Relaxed crystal structures

ZnBe3Si4N8 (P1), no spin, relaxed in r2SCAN:
{"group": "P1", "cell": {"a": 5.048, "b": 5.876, "c": 4.764, "alpha": 90, "beta": 89.89, "gamma": 90.06}, "sites": [["Zn", "1a", 0.083, 0.1253, 0], ["Be", "1a", 0.9136, 0.8707, 0.5011], ["Be", "1a", 0.5856, 0.3787, -0.0054], ["Be", "1a", 0.4133, 0.6263, 0.4941], ["Si", "1a", 0.0807, 0.6253, -0.0042], ["Si", "1a", 0.9125, 0.3812, 0.4994], ["Si", "1a", 0.583, 0.8693, -0.0058], ["Si", "1a", 0.4246, 0.126, 0.498], ["N", "1a", 0.0867, 0.1308, 0.4177], ["N", "1a", 0.9015, 0.8509, 0.8676], ["N", "1a", 0.5864, 0.3716, 0.3726], ["N", "1a", 0.4059, 0.6306, 0.8743], ["N", "1a", 0.0773, 0.621, 0.3652], ["N", "1a", 0.9053, 0.3995, 0.8632], ["N", "1a", 0.5758, 0.8789, 0.3642], ["N", "1a", 0.4572, 0.1222, 0.862]]}

MgBe3Si4N8 (P1), no spin, relaxed in r2SCAN:
{"group": "P1", "cell": {"a": 5.063, "b": 5.931, "c": 4.741, "alpha": 89.99, "beta": 89.89, "gamma": 90.07}, "sites": [["Mg", "1a", 0.083, 0.1253, 0], ["Be", "1a", 0.9133, 0.8694, 0.5145], ["Be", "1a", 0.5876, 0.3789, 0.0074], ["Be", "1a", 0.4133, 0.6263, 0.5072], ["Si", "1a", 0.0793, 0.6253, 0.0073], ["Si", "1a", 0.9136, 0.3824, 0.5124], ["Si", "1a", 0.5842, 0.8672, 0.0053], ["Si", "1a", 0.4275, 0.1261, 0.5105], ["N", "1a", 0.0888, 0.133, 0.433], ["N", "1a", 0.9009, 0.8482, 0.8806], ["N", "1a", 0.5878, 0.371, 0.3853], ["N", "1a", 0.4049, 0.6305, 0.887], ["N", "1a", 0.0778, 0.621, 0.3783], ["N", "1a", 0.9044, 0.4024, 0.8762], ["N", "1a", 0.5758, 0.8787, 0.377], ["N", "1a", 0.4629, 0.1203, 0.8752]]}

BeSiN2 (Pna21), relaxed in SCAN:
{"group": "Pna2_1", "cell": {"a": 4.963, "b": 5.733, "c": 4.667}, "sites": [["Be", "4a", 0.0829, 0.1253, 0], ["Si", "4a", 0.085, 0.625, -0.0003], ["N", "4a", 0.0848, 0.1282, 0.3797], ["N", "4a", 0.0791, 0.622, 0.3739]]}
